Relaxed crystal structures

ZrTiMn2Ge2 (P-62m), relaxed in r2SCAN:
{"group": "P-62m", "cell": {"a": 6.743, "c": 7.419}, "sites": [["Ti", "3f", 0.5892, 0, 0], ["Zr", "3g", 0.5859, 0, 0.5], ["Mn", "6i", 0.2516, 0, 0.2429], ["Ge", "4h", "1/3", "2/3", 0.2383], ["Ge", "1a", 0, 0, 0], ["Ge", "1b", 0, 0, 0.5]]}

ScTiMn2Ge2 (P-62m), relaxed in r2SCAN:
{"group": "P-62m", "cell": {"a": 6.758, "c": 7.416}, "sites": [["Ti", "3f", 0.5892, 0, 0], ["Sc", "3g", 0.5877, 0, 0.5], ["Mn", "6i", 0.2532, 0, 0.2403], ["Ge", "4h", "1/3", "2/3", 0.2403], ["Ge", "1a", 0, 0, 0], ["Ge", "1b", 0, 0, 0.5]]}

Sc3Ti3Mn6Ge4Si2 (P-62m), relaxed in r2SCAN:
{"group": "P-62m", "cell": {"a": 6.578, "c": 7.494}, "sites": [["Ti", "3f", 0.59, 0, 0], ["Sc", "3g", 0.5863, 0, 0.5], ["Mn", "6i", 0.2367, 0, 0.2423], ["Ge", "4h", "1/3", "2/3", 0.2394], ["Si", "1a", 0, 0, 0], ["Si", "1b", 0, 0, 0.5]]}

Ti3Mn3SnGe2 (P-62m), relaxed in r2SCAN:
{"group": "P-62m", "cell": {"a": 6.796, "c": 3.693}, "sites": [["Ti", "3g", 0.5771, 0, 0.5], ["Mn", "3f", 0.2716, 0, 0], ["Ge", "2c", "1/3", "2/3", 0], ["Sn", "1b", 0, 0, 0.5]]}

ZrTiMn2Ge2 (Pmc21), relaxed in r2SCAN:
{"group": "Pmc2_1", "cell": {"a": 3.834, "b": 7.763, "c": 6.511}, "sites": [["Ti", "2a", 0, 0.9281, 0.03], ["Zr", "2b", 0.5, 0.577, 0.9714], ["Mn", "2a", 0, 0.3057, 0.1466], ["Mn", "2b", 0.5, 0.1875, 0.8614], ["Ge", "2a", 0, 0.6249, 0.2658], ["Ge", "2b", 0.5, 0.887, 0.7407]]}

ZrTiMn2Ge2 (Amm2), relaxed in r2SCAN:
{"group": "Amm2", "cell": {"a": 7.457, "b": 11.673, "c": 6.725}, "sites": [["Zr", "2a", 0, 0, 0.586], ["Ti", "4d", 0, 0.2927, 0.7045], ["Ti", "2b", 0.5, 0, 0.5801], ["Zr", "4e", 0.5, 0.2933, 0.7039], ["Mn", "4c", 0.2593, 0, 0.2486], ["Mn", "8f", 0.2418, 0.1252, 0.873], ["Ge", "8f", 0.246, 0.3328, -0.0026], ["Ge", "2a", 0, 0, 0.0144], ["Ge", "2b", 0.5, 0, -0.0182]]}
